Relaxed structures from a DFT study of Ni on Si's site at the C core of the basal 90° Shockley partial in SiC (P63mc)

They can include metastable forms and reference structures, such as a clean host or a free molecule. Learned potentials proposed many of the starting structures, and made any amorphous part.

The defect in the dipole's cell (C448NiSi447, charge -1, net moment 1 μB), relaxed in r2SCAN:
896
Lattice="19.5527 -20.1928 -1.5565 17.7566 20.1928 1.5522 0 0 12.3107" pbc="T T T"
C 8.896 -5.501 -0.062
C 17.578 -17.965 -0.012
Si 19.37 -17.342 -0.007
C 19.453 -15.448 -0.008
Si 15.938 -14.796 -0.01
Si 21.243 -14.822 -0.009
C 15.969 -12.907 -0.011
C 21.283 -12.919 -0.011
Si 14.205 -12.277 -0.012
Si 19.512 -12.288 -0.011
Si 24.853 -12.307 -0.017
C 14.205 -10.405 -0.013
C 19.521 -10.396 -0.011
C 24.865 -10.394 -0.013
Si 12.429 -9.792 -0.015
Si 17.743 -9.766 -0.011
Si 23.084 -9.754 -0.011
Si 28.433 -9.76 -0.015
C 12.414 -7.922 -0.021
C 17.722 -7.875 -0.012
C 23.076 -7.842 -0.01
C 28.443 -7.829 -0.008
Si 8.886 -7.347 -0.034
Si 14.173 -7.288 -0.014
Si 19.49 -7.241 -0.01
Si 24.859 -7.196 -0.008
Si 30.236 -7.206 -0.016
C 14.136 -5.418 -0.013
C 19.438 -5.351 -0.01
C 24.83 -5.284 -0.004
C 30.263 -5.287 -0.02
Si 10.652 -4.887 -0.028
Si 5.422 -4.8 -0.018
Si 15.876 -4.751 -0.01
Si 21.202 -4.705 -0.01
Si 32.084 -4.69 -0.011
Si 26.62 -4.617 0.031
C 10.679 -3.066 -0.031
C 5.51 -2.912 -0.011
C 15.779 -2.862 -0.004
C 21.087 -2.81 -0.013
C 32.166 -2.783 -0.016
Si 13.989 -2.257 -0.002
Si 3.807 -2.231 0.015
Si 19.264 -2.198 -0.008
Si 24.641 -2.114 0.011
Si 30.378 -2.108 -0.028
C 13.771 -0.374 0.021
C 19.054 -0.313 -0.005
C 36.015 -0.303 -0.004
C 26.565 -2.682 0.091
C 4.071 -0.34 0.075
Si 11.927 0.2 0.061
Si 5.961 0.257 0.124
Si 27.168 0.537 0.371
Ni 9.258 0.105 1.052
C 8.112 -2.997 1.365
Si 25.077 0.535 1.403
C 20.23 -17.978 1.535
Si 22.039 -17.36 1.54
C 22.117 -15.463 1.532
C 16.805 -15.433 1.528
Si 18.584 -14.808 1.529
Si 23.919 -14.847 1.526
C 13.325 -12.885 1.528
C 18.623 -12.913 1.528
C 23.952 -12.934 1.524
Si 16.856 -12.283 1.527
Si 22.178 -12.293 1.527
C 11.549 -10.413 1.526
C 16.86 -10.4 1.526
C 22.19 -10.392 1.528
C 27.539 -10.404 1.524
Si 9.773 -9.806 1.523
Si 15.085 -9.779 1.526
Si 20.408 -9.761 1.528
Si 25.761 -9.752 1.526
C 9.766 -7.944 1.511
C 15.065 -7.899 1.524
C 20.392 -7.861 1.529
C 25.763 -7.829 1.53
Si 11.531 -7.326 1.524
Si 16.825 -7.258 1.527
Si 22.167 -7.224 1.529
Si 27.55 -7.186 1.535
C 11.513 -5.471 1.525
C 6.272 -5.443 1.516
C 16.775 -5.374 1.529
C 22.12 -5.329 1.53
C 27.558 -5.266 1.547
Si 8.049 -4.851 1.458
Si 13.248 -4.797 1.525
Si 18.527 -4.726 1.529
Si 23.892 -4.674 1.533
Si 29.387 -4.655 1.533
C 2.899 -2.866 1.543
C 13.182 -2.92 1.535
C 18.414 -2.834 1.531
C 23.776 -2.78 1.535
C 29.456 -2.758 1.534
Si 6.416 -2.333 1.527
Si 11.407 -2.335 1.514
Si 16.608 -2.218 1.537
Si 21.937 -2.174 1.531
Si 33.121 -2.174 1.528
C 21.691 -0.292 1.528
C 33.363 -0.281 1.501
Si 19.889 0.328 1.537
Si 35.165 0.336 1.525
Si 29.927 0.394 1.524
C 8.879 2.128 1.459
C 14.369 2.17 1.546
C 19.721 2.22 1.539
Si 10.678 2.693 1.517
Si 16.138 2.814 1.542
Si 21.463 2.865 1.538
Si 31.857 2.893 1.545
C 10.67 4.639 1.532
C 5.244 4.703 1.54
C 16.059 4.708 1.541
C 21.392 4.75 1.544
C 31.92 4.778 1.544
Si 7.056 5.311 1.514
Si 12.448 5.296 1.538
Si 17.829 5.352 1.541
Si 28.424 5.457 1.548
C 7.074 7.237 1.529
C 12.437 7.219 1.54
C 17.794 7.249 1.542
C 23.117 7.283 1.547
C 28.424 7.321 1.542
Si 10.65 7.85 1.538
Si 16.007 7.865 1.542
Si 21.339 7.889 1.544
Si 26.649 7.916 1.548
C 10.657 9.773 1.542
C 16.006 9.762 1.544
C 21.33 9.767 1.543
C 26.644 9.776 1.538
Si 14.228 10.399 1.544
Si 19.559 10.398 1.544
Si 24.868 10.387 1.54
C 14.253 12.308 1.547
C 19.576 12.289 1.545
C 24.869 12.253 1.535
Si 16.043 12.929 1.547
Si 21.353 12.905 1.543
C 21.399 14.787 1.545
Si 27.662 -2.092 1.607
C 11.129 -0.503 1.56
C 1.352 -0.314 1.553
C 16.386 -0.334 1.553
Si 3.165 0.307 1.569
Si 14.55 0.274 1.571
C 3.349 2.199 1.555
C 30.082 2.288 1.558
C 24.908 2.387 1.55
Si 5.179 2.801 1.551
Si 26.66 2.991 1.602
C 26.662 4.846 1.573
Si 23.143 5.405 1.55
C 16.1 14.824 1.55
Si 17.898 15.451 1.551
C 18.011 17.348 1.557
Si 16.262 17.995 1.554
C 28.156 -0.239 1.737
C 6.816 -0.492 1.769
C 8.3 -0.469 2.58
Si 8.843 -2.315 2.913
Si 8.885 -7.335 3.045
C 8.883 -5.478 3.021
Si 10.624 -4.835 3.049
Si 24.682 -2.118 3.043
C 24.409 -0.236 3
C 30.821 -0.249 3.015
Si 22.551 0.361 3.047
Si 7.929 2.737 2.979
C 7.94 4.664 3.044
C 17.574 -17.965 3.067
Si 19.366 -17.341 3.071
C 19.451 -15.448 3.069
Si 15.949 -14.783 3.068
Si 21.24 -14.821 3.069
C 15.976 -12.899 3.067
C 21.281 -12.918 3.066
Si 14.208 -12.279 3.068
Si 19.511 -12.288 3.067
Si 24.853 -12.306 3.061
C 14.207 -10.408 3.066
C 19.52 -10.396 3.067
C 24.865 -10.393 3.065
Si 12.432 -9.797 3.063
Si 17.742 -9.768 3.066
Si 23.084 -9.754 3.066
Si 28.433 -9.759 3.065
C 12.42 -7.931 3.058
C 17.721 -7.876 3.066
C 23.077 -7.842 3.068
C 28.443 -7.828 3.075
Si 14.175 -7.288 3.062
Si 19.489 -7.241 3.067
Si 24.859 -7.198 3.068
Si 30.236 -7.205 3.076
C 14.137 -5.415 3.063
C 19.436 -5.353 3.069
C 24.833 -5.287 3.069
C 30.265 -5.288 3.084
Si 5.423 -4.803 3.063
Si 15.874 -4.748 3.067
Si 21.199 -4.707 3.069
Si 32.091 -4.697 3.075
Si 26.623 -4.619 3.075
C 10.59 -2.956 3.056
C 5.516 -2.923 3.069
C 15.772 -2.857 3.074
C 21.08 -2.815 3.069
C 32.186 -2.802 3.079
C 26.573 -2.687 3.078
Si 13.975 -2.252 3.076
Si 3.802 -2.239 3.08
Si 19.261 -2.199 3.071
Si 30.415 -2.112 3.07
C 13.679 -0.375 3.124
C 3.992 -0.342 3.108
C 19.043 -0.316 3.069
C 36.004 -0.302 3.076
Si 11.753 0.191 3.146
Si 0.509 0.322 3.094
Si 17.238 0.308 3.079
Si 32.565 0.36 3.053
C 6.056 2.148 3.081
C 11.633 2.097 3.079
C 17.063 2.202 3.077
C 22.351 2.247 3.079
C 32.71 2.254 3.077
C 27.525 2.376 3.148
Si 13.425 2.764 3.081
Si 18.817 2.842 3.076
Si 24.067 2.93 3.1
Si 34.485 2.87 3.078
Si 29.275 2.998 3.093
C 13.364 4.67 3.079
C 18.736 4.729 3.079
C 24.027 4.801 3.1
C 29.298 4.85 3.083
Si 9.75 5.273 3.063
Si 15.143 5.326 3.08
Si 20.495 5.374 3.081
Si 25.78 5.445 3.107
Si 31.069 5.435 3.082
C 9.755 7.21 3.076
C 15.117 7.234 3.081
C 20.46 7.263 3.082
C 25.768 7.311 3.091
Si 7.976 7.864 3.072
Si 13.327 7.854 3.08
Si 18.679 7.877 3.081
Si 23.992 7.906 3.085
Si 29.309 7.918 3.082
C 13.331 9.765 3.083
C 18.672 9.766 3.082
C 23.984 9.772 3.08
Si 11.552 10.418 3.081
Si 16.898 10.398 3.082
Si 22.213 10.396 3.081
C 11.57 12.344 3.085
C 16.922 12.297 3.085
C 22.223 12.277 3.081
Si 18.704 12.92 3.085
Si 23.998 12.88 3.074
Si 13.369 12.95 3.084
C 18.76 14.81 3.088
C 13.415 14.852 3.086
Si 20.548 15.433 3.086
Si 15.226 15.467 3.088
C 15.332 17.366 3.09
Si 18.921 17.982 3.096
Si 5.795 0.26 3.153
Si 27.875 0.564 3.443
Si 8.333 0.245 4.332
C 8.07 -2.998 4.498
Si 29.97 0.539 4.473
C 8.78 2.105 4.526
C 20.228 -17.977 4.61
Si 22.035 -17.358 4.615
C 22.115 -15.461 4.607
C 16.803 -15.436 4.607
Si 18.583 -14.81 4.609
Si 23.916 -14.844 4.602
C 13.321 -12.892 4.607
C 18.622 -12.913 4.607
C 23.95 -12.932 4.6
Si 16.856 -12.282 4.607
Si 22.177 -12.293 4.604
C 11.549 -10.413 4.603
C 16.86 -10.4 4.606
C 22.19 -10.391 4.605
C 27.539 -10.404 4.602
Si 9.773 -9.807 4.598
Si 15.084 -9.777 4.604
Si 20.409 -9.76 4.606
Si 25.761 -9.751 4.604
C 9.767 -7.946 4.584
C 15.064 -7.896 4.603
C 20.394 -7.859 4.606
C 25.762 -7.826 4.608
Si 11.531 -7.325 4.589
Si 16.824 -7.257 4.605
Si 22.17 -7.221 4.607
Si 27.546 -7.177 4.613
C 6.264 -5.455 4.597
C 11.512 -5.465 4.582
C 16.774 -5.374 4.606
C 22.127 -5.324 4.607
C 27.536 -5.241 4.626
Si 8.03 -4.856 4.556
Si 13.251 -4.801 4.6
Si 18.526 -4.726 4.607
Si 23.904 -4.667 4.606
Si 29.341 -4.604 4.61
C 2.901 -2.861 4.62
C 13.187 -2.923 4.61
C 18.412 -2.834 4.61
C 23.81 -2.765 4.598
C 29.339 -2.629 4.606
Si 11.417 -2.369 4.619
Si 6.391 -2.285 4.614
Si 16.609 -2.218 4.611
Si 21.949 -2.172 4.6
Si 33.132 -2.175 4.61
C 1.365 -0.315 4.64
C 16.398 -0.334 4.616
C 21.692 -0.292 4.577
C 33.363 -0.282 4.607
Si 14.578 0.28 4.624
Si 19.888 0.328 4.597
Si 35.163 0.337 4.618
Si 25.117 0.388 4.599
C 3.362 2.193 4.64
C 14.386 2.175 4.615
C 19.716 2.22 4.613
C 24.955 2.285 4.632
C 30.14 2.39 4.622
Si 10.668 2.678 4.595
Si 5.197 2.791 4.636
Si 16.149 2.819 4.615
Si 21.457 2.865 4.615
Si 31.891 2.935 4.618
C 10.648 4.619 4.611
C 5.25 4.697 4.623
C 16.065 4.711 4.617
C 21.39 4.751 4.62
C 26.66 4.833 4.649
C 31.939 4.807 4.619
Si 7.059 5.307 4.596
Si 12.443 5.289 4.614
Si 17.833 5.354 4.618
Si 23.137 5.417 4.626
Si 28.424 5.447 4.631
C 7.075 7.234 4.61
C 12.432 7.214 4.618
C 17.796 7.25 4.62
C 23.113 7.291 4.624
C 28.424 7.314 4.623
Si 10.649 7.853 4.614
Si 16.009 7.867 4.618
Si 21.337 7.892 4.621
Si 26.65 7.915 4.626
C 10.657 9.774 4.619
C 16.006 9.764 4.62
C 21.328 9.769 4.619
C 26.643 9.774 4.616
Si 14.229 10.402 4.62
Si 19.558 10.399 4.621
Si 24.869 10.388 4.617
C 14.253 12.311 4.623
C 19.576 12.289 4.622
C 24.869 12.257 4.612
Si 16.043 12.93 4.623
Si 21.353 12.905 4.62
C 16.1 14.825 4.626
C 21.399 14.786 4.622
Si 17.898 15.453 4.627
C 18.01 17.351 4.633
Si 16.259 17.995 4.631
Si 27.38 -2.063 4.674
C 6.584 -0.39 4.711
Si 3.189 0.302 4.667
Si 26.666 2.973 4.675
C 11.011 -0.541 4.826
C 26.893 -0.232 4.798
C 9.481 -0.549 5.526
Si 8.978 -2.38 5.976
C 17.578 -17.965 6.143
Si 19.369 -17.342 6.149
C 19.453 -15.449 6.147
Si 15.938 -14.796 6.145
Si 21.242 -14.822 6.147
C 15.969 -12.907 6.145
C 21.282 -12.919 6.144
Si 14.205 -12.277 6.144
Si 19.512 -12.288 6.145
Si 24.851 -12.306 6.139
C 14.205 -10.405 6.142
C 19.521 -10.396 6.144
C 24.864 -10.393 6.143
Si 12.429 -9.792 6.141
Si 17.743 -9.766 6.144
Si 23.084 -9.753 6.144
Si 28.433 -9.759 6.141
C 12.414 -7.921 6.136
C 17.723 -7.875 6.143
C 23.076 -7.842 6.146
C 28.444 -7.828 6.147
Si 8.885 -7.349 6.12
Si 14.173 -7.285 6.141
Si 19.49 -7.241 6.145
Si 24.859 -7.196 6.147
Si 30.237 -7.205 6.139
C 8.893 -5.502 6.093
C 14.134 -5.41 6.143
C 19.439 -5.351 6.145
C 30.263 -5.287 6.135
Si 10.648 -4.887 6.134
Si 5.415 -4.806 6.135
Si 15.876 -4.75 6.146
Si 21.202 -4.705 6.145
Si 32.085 -4.689 6.145
C 10.656 -3.058 6.142
C 5.495 -2.923 6.137
C 21.087 -2.81 6.142
C 32.167 -2.783 6.14
Si 19.266 -2.198 6.145
Si 30.378 -2.108 6.127
C 19.055 -0.313 6.147
C 24.232 -0.26 6.103
C 30.644 -0.216 6.08
Si 22.486 0.351 6.127
Si 32.499 0.37 6.125
C 11.682 2.119 6.137
Si 7.949 2.736 6.103
Si 13.456 2.789 6.148
C 7.95 4.659 6.135
Si 9.755 5.282 6.146
Si 7.976 7.868 6.15
C 24.83 -5.284 6.152
Si 26.62 -4.617 6.186
C 15.777 -2.86 6.152
C 26.565 -2.682 6.247
Si 13.99 -2.256 6.152
Si 3.797 -2.233 6.168
Si 24.641 -2.114 6.166
C 13.783 -0.37 6.173
C 4.047 -0.341 6.232
C 36.015 -0.303 6.151
Si 11.984 0.224 6.208
Si 0.505 0.323 6.169
Si 17.237 0.309 6.157
C 6.091 2.151 6.193
C 17.062 2.202 6.157
C 22.342 2.247 6.15
C 32.698 2.256 6.156
C 27.513 2.354 6.227
Si 18.818 2.84 6.155
Si 24.061 2.935 6.154
Si 29.266 2.946 6.176
Si 34.481 2.867 6.159
C 13.377 4.686 6.154
C 18.736 4.728 6.157
C 24.025 4.803 6.158
C 29.291 4.819 6.169
Si 15.153 5.334 6.155
Si 20.495 5.373 6.159
Si 25.779 5.443 6.181
Si 31.062 5.424 6.16
C 9.756 7.214 6.153
C 15.121 7.238 6.157
C 20.461 7.263 6.16
C 25.767 7.309 6.167
Si 13.33 7.856 6.155
Si 18.68 7.878 6.159
Si 23.992 7.905 6.163
Si 29.309 7.919 6.159
C 13.333 9.765 6.158
C 18.672 9.766 6.159
C 23.984 9.771 6.157
Si 11.555 10.414 6.159
Si 16.898 10.398 6.16
Si 22.212 10.394 6.158
C 11.576 12.333 6.163
C 16.921 12.298 6.162
C 22.22 12.273 6.158
Si 13.371 12.948 6.164
Si 18.704 12.921 6.162
Si 23.995 12.873 6.152
C 13.421 14.848 6.168
C 18.76 14.811 6.164
Si 20.548 15.435 6.163
Si 15.23 15.466 6.167
C 15.339 17.364 6.17
Si 18.922 17.982 6.174
Si 5.921 0.251 6.289
Si 27.168 0.537 6.526
Si 9.412 0.208 7.353
C 8.078 -3.022 7.525
Si 8.036 -4.869 7.615
Si 25.076 0.535 7.558
C 8.965 2.105 7.575
C 20.229 -17.979 7.691
Si 22.038 -17.36 7.696
C 22.116 -15.463 7.688
C 16.805 -15.433 7.684
Si 18.584 -14.808 7.684
Si 23.918 -14.848 7.682
C 13.325 -12.885 7.683
C 18.622 -12.913 7.683
C 23.951 -12.934 7.679
Si 16.856 -12.283 7.682
Si 22.178 -12.293 7.683
C 11.549 -10.413 7.681
C 16.86 -10.4 7.682
C 22.19 -10.392 7.683
C 27.54 -10.404 7.679
Si 9.772 -9.806 7.679
Si 15.085 -9.779 7.681
Si 20.408 -9.761 7.683
Si 25.761 -9.752 7.682
C 9.766 -7.944 7.666
C 15.066 -7.898 7.678
C 20.392 -7.861 7.684
C 25.763 -7.828 7.685
Si 11.532 -7.326 7.679
Si 16.826 -7.258 7.682
Si 22.168 -7.224 7.684
Si 27.55 -7.186 7.691
C 6.261 -5.453 7.672
C 11.513 -5.468 7.681
C 16.777 -5.374 7.683
C 22.12 -5.329 7.685
C 27.558 -5.266 7.702
Si 13.245 -4.79 7.681
Si 18.529 -4.726 7.684
Si 23.893 -4.674 7.688
Si 29.387 -4.655 7.688
C 2.895 -2.868 7.7
C 13.174 -2.901 7.691
C 18.417 -2.834 7.685
C 23.776 -2.78 7.69
C 29.457 -2.758 7.689
Si 6.379 -2.353 7.681
Si 11.399 -2.312 7.675
Si 16.614 -2.218 7.69
Si 21.938 -2.174 7.686
Si 33.122 -2.174 7.683
C 11.163 -0.424 7.734
C 1.346 -0.315 7.711
C 16.397 -0.333 7.704
C 21.69 -0.292 7.683
C 33.363 -0.281 7.657
Si 3.155 0.306 7.73
Si 14.575 0.281 7.726
Si 19.889 0.328 7.692
Si 35.165 0.336 7.681
Si 29.927 0.394 7.68
C 3.349 2.198 7.712
C 14.379 2.176 7.699
C 19.72 2.221 7.694
C 30.082 2.288 7.714
C 24.908 2.387 7.706
Si 5.18 2.802 7.707
Si 10.751 2.755 7.672
Si 16.147 2.819 7.697
Si 21.463 2.865 7.693
Si 31.857 2.893 7.7
C 5.244 4.705 7.696
C 10.685 4.662 7.687
C 16.064 4.711 7.696
C 21.392 4.75 7.699
C 26.662 4.846 7.729
C 31.92 4.778 7.699
Si 7.053 5.316 7.67
Si 12.465 5.313 7.694
Si 17.832 5.354 7.696
Si 23.143 5.405 7.706
Si 28.424 5.457 7.703
C 7.074 7.239 7.685
C 12.441 7.227 7.696
C 17.796 7.25 7.698
C 23.116 7.283 7.702
C 28.424 7.321 7.698
Si 10.652 7.853 7.694
Si 16.009 7.868 7.698
Si 21.339 7.889 7.699
Si 26.649 7.916 7.703
C 10.658 9.774 7.698
C 16.007 9.764 7.699
C 21.329 9.767 7.697
C 26.643 9.776 7.693
Si 14.229 10.401 7.699
Si 19.558 10.397 7.699
Si 24.868 10.386 7.695
C 14.253 12.309 7.702
C 19.574 12.288 7.7
C 24.868 12.253 7.69
Si 16.043 12.929 7.702
Si 21.351 12.902 7.698
C 16.1 14.824 7.705
C 21.394 14.783 7.699
Si 17.898 15.451 7.705
C 18.011 17.348 7.711
Si 16.263 17.995 7.708
Si 27.662 -2.092 7.763
Si 26.66 2.991 7.757
C 6.737 -0.515 7.904
C 28.156 -0.239 7.892
C 8.258 -0.514 8.6
Si 8.815 -2.338 9.072
Si 7.94 2.727 9.135
C 17.573 -17.964 9.223
Si 19.366 -17.341 9.227
C 19.45 -15.447 9.224
Si 15.949 -14.783 9.223
Si 21.24 -14.821 9.224
C 15.976 -12.899 9.223
C 21.281 -12.918 9.222
Si 14.208 -12.279 9.223
Si 19.511 -12.288 9.223
Si 24.854 -12.308 9.215
C 14.207 -10.408 9.221
C 19.52 -10.396 9.222
C 24.866 -10.395 9.22
Si 12.432 -9.797 9.218
Si 17.742 -9.768 9.222
Si 23.085 -9.754 9.222
Si 28.433 -9.759 9.221
C 12.421 -7.932 9.212
C 17.721 -7.876 9.221
C 23.077 -7.843 9.223
C 28.443 -7.828 9.23
Si 8.885 -7.337 9.201
Si 14.176 -7.288 9.215
Si 19.489 -7.242 9.223
Si 24.859 -7.198 9.224
Si 30.237 -7.206 9.232
C 8.882 -5.48 9.176
C 14.14 -5.415 9.213
C 19.437 -5.353 9.224
C 24.833 -5.287 9.224
C 30.265 -5.288 9.24
Si 5.417 -4.812 9.222
Si 10.621 -4.831 9.2
Si 15.878 -4.749 9.221
Si 21.2 -4.707 9.224
Si 32.091 -4.697 9.23
Si 26.623 -4.619 9.231
C 5.505 -2.935 9.232
C 10.58 -2.944 9.201
C 15.781 -2.858 9.225
C 21.081 -2.815 9.224
C 32.186 -2.802 9.235
C 26.573 -2.687 9.234
Si 13.991 -2.252 9.231
Si 3.795 -2.243 9.24
Si 19.263 -2.199 9.226
Si 24.682 -2.118 9.199
Si 30.415 -2.112 9.226
C 19.044 -0.316 9.225
C 36.003 -0.302 9.233
C 24.408 -0.236 9.155
C 30.821 -0.249 9.17
Si 17.241 0.309 9.237
Si 22.55 0.361 9.203
Si 32.565 0.36 9.208
C 6.065 2.136 9.228
C 11.661 2.113 9.238
C 17.064 2.203 9.235
C 22.351 2.247 9.235
C 32.709 2.254 9.233
Si 13.445 2.776 9.243
Si 18.817 2.842 9.232
Si 34.485 2.87 9.233
Si 29.275 2.998 9.248
C 7.948 4.652 9.184
C 13.373 4.679 9.235
C 18.736 4.73 9.235
C 29.298 4.85 9.238
Si 9.755 5.277 9.223
Si 15.15 5.331 9.237
Si 20.495 5.374 9.237
Si 31.069 5.435 9.237
C 9.755 7.211 9.231
C 15.119 7.237 9.237
C 20.461 7.263 9.237
C 25.768 7.311 9.246
Si 7.976 7.866 9.227
Si 13.329 7.857 9.238
Si 18.68 7.878 9.237
Si 23.992 7.905 9.241
Si 29.309 7.918 9.237
C 13.331 9.767 9.239
C 18.672 9.765 9.237
C 23.983 9.771 9.235
Si 11.553 10.418 9.238
Si 16.898 10.398 9.238
Si 22.212 10.393 9.236
C 11.57 12.344 9.241
C 16.921 12.297 9.24
C 22.219 12.273 9.236
Si 18.703 12.919 9.24
Si 23.994 12.873 9.229
Si 13.369 12.95 9.24
C 18.758 14.809 9.243
C 13.415 14.852 9.241
Si 20.546 15.431 9.242
Si 15.227 15.467 9.243
C 15.333 17.366 9.245
C 13.723 -0.371 9.276
C 3.98 -0.346 9.272
Si 5.78 0.243 9.308
Si 11.855 0.204 9.319
Si 0.507 0.322 9.253
C 27.525 2.376 9.304
Si 24.067 2.93 9.255
C 24.027 4.801 9.255
Si 25.78 5.445 9.262
Si 18.918 17.981 9.253
Si 27.875 0.564 9.599
Si 8.373 0.223 10.419
Si 29.97 0.539 10.628
C 9.767 -7.946 10.74
Si 11.531 -7.325 10.742
C 11.515 -5.465 10.73
Si 8.029 -4.859 10.715
C 8.067 -3.005 10.659
C 21.691 -0.292 10.733
C 8.786 2.096 10.662
Si 7.062 5.298 10.748
C 20.229 -17.977 10.765
Si 22.037 -17.357 10.769
C 22.116 -15.461 10.761
C 16.803 -15.435 10.763
Si 18.583 -14.81 10.764
Si 23.919 -14.847 10.756
C 13.321 -12.892 10.762
C 18.622 -12.913 10.762
C 23.952 -12.934 10.755
Si 16.856 -12.282 10.762
Si 22.178 -12.294 10.759
C 11.549 -10.413 10.758
C 16.86 -10.4 10.761
C 22.191 -10.392 10.761
C 27.538 -10.407 10.756
Si 9.773 -9.807 10.754
Si 15.085 -9.777 10.759
Si 20.409 -9.76 10.761
Si 25.761 -9.752 10.76
C 15.065 -7.896 10.757
C 20.394 -7.86 10.761
C 25.762 -7.827 10.763
Si 16.825 -7.258 10.76
Si 22.17 -7.221 10.762
Si 27.546 -7.177 10.769
C 6.263 -5.458 10.754
C 16.775 -5.375 10.761
C 22.127 -5.324 10.763
C 27.536 -5.242 10.781
Si 13.258 -4.807 10.753
Si 18.527 -4.727 10.763
Si 23.904 -4.667 10.762
Si 29.341 -4.604 10.765
C 2.901 -2.862 10.781
C 13.208 -2.937 10.756
C 18.414 -2.835 10.765
C 23.81 -2.765 10.753
C 29.339 -2.63 10.761
Si 11.448 -2.379 10.756
Si 6.396 -2.291 10.768
Si 16.612 -2.219 10.768
Si 21.949 -2.172 10.756
Si 33.132 -2.175 10.765
Si 27.38 -2.063 10.829
C 6.624 -0.398 10.848
C 1.365 -0.315 10.8
C 16.404 -0.334 10.775
C 33.363 -0.282 10.763
Si 3.189 0.301 10.827
Si 14.585 0.279 10.795
Si 19.887 0.327 10.755
Si 35.162 0.337 10.775
Si 25.116 0.388 10.754
C 3.363 2.192 10.792
C 14.387 2.175 10.778
C 19.715 2.22 10.77
C 24.955 2.285 10.787
C 30.14 2.39 10.777
Si 10.671 2.671 10.758
Si 5.199 2.785 10.788
Si 16.148 2.819 10.775
Si 21.457 2.865 10.771
Si 31.891 2.935 10.774
Si 26.666 2.973 10.831
C 10.649 4.616 10.765
C 5.251 4.692 10.774
C 16.065 4.711 10.774
C 21.389 4.751 10.775
C 26.66 4.833 10.804
C 31.939 4.807 10.775
Si 12.443 5.288 10.772
Si 17.833 5.354 10.775
Si 23.136 5.417 10.782
Si 28.424 5.447 10.787
C 7.076 7.229 10.76
C 12.432 7.213 10.773
C 17.796 7.25 10.776
C 23.113 7.291 10.779
C 28.424 7.314 10.778
Si 10.649 7.851 10.772
Si 16.009 7.867 10.776
Si 21.337 7.891 10.777
Si 26.65 7.915 10.782
C 10.657 9.774 10.775
C 16.006 9.764 10.777
C 21.327 9.768 10.775
C 26.643 9.774 10.771
Si 14.229 10.402 10.777
Si 19.557 10.397 10.777
Si 24.869 10.387 10.773
C 14.253 12.311 10.779
C 19.574 12.288 10.778
C 24.869 12.256 10.768
Si 16.043 12.93 10.779
Si 21.35 12.902 10.776
C 16.1 14.825 10.782
C 21.394 14.782 10.778
Si 17.898 15.452 10.783
C 18.01 17.35 10.791
Si 16.259 17.995 10.787
C 11.1 -0.558 10.907
C 26.893 -0.232 10.954
C 9.605 -0.578 11.471
Si 9.023 -2.336 12.107
C 30.643 -0.216 12.235
C 24.232 -0.26 12.258
Si 0.505 0.324 12.325
Si 17.234 0.307 12.318
Si 22.486 0.351 12.283
Si 32.498 0.371 12.281
C 6.084 2.147 12.341
C 11.658 2.101 12.299
C 17.061 2.201 12.315
C 22.342 2.246 12.306
C 32.698 2.256 12.311
Si 7.943 2.712 12.273
Si 13.435 2.776 12.309
Si 18.816 2.839 12.312
Si 24.062 2.934 12.309
Si 29.266 2.946 12.331
Si 34.481 2.867 12.315
C 7.947 4.654 12.281
C 13.369 4.677 12.31
C 18.736 4.728 12.314
C 24.025 4.803 12.314
C 29.291 4.819 12.324
Si 9.751 5.271 12.305
Si 15.146 5.329 12.312
Si 20.495 5.372 12.315
Si 25.779 5.443 12.336
Si 31.062 5.424 12.315
C 9.756 7.209 12.308
C 15.118 7.235 12.313
C 20.461 7.262 12.316
C 25.767 7.309 12.322
Si 7.977 7.863 12.304
Si 13.328 7.852 12.312
Si 18.679 7.877 12.315
Si 23.992 7.905 12.318
Si 29.309 7.919 12.315
C 13.332 9.762 12.314
C 18.672 9.765 12.316
C 23.984 9.771 12.313
Si 11.555 10.413 12.315
Si 16.898 10.398 12.316
Si 22.212 10.393 12.314
C 11.576 12.332 12.319
C 16.921 12.298 12.318
C 22.22 12.272 12.314
Si 13.371 12.947 12.32
Si 18.703 12.92 12.318
Si 23.995 12.871 12.309
C 13.421 14.848 12.323
C 18.759 14.811 12.321
Si 20.548 15.435 12.321
Si 15.229 15.466 12.322
C 15.339 17.364 12.326
Si 18.923 17.982 12.333
C 27.513 2.354 12.382
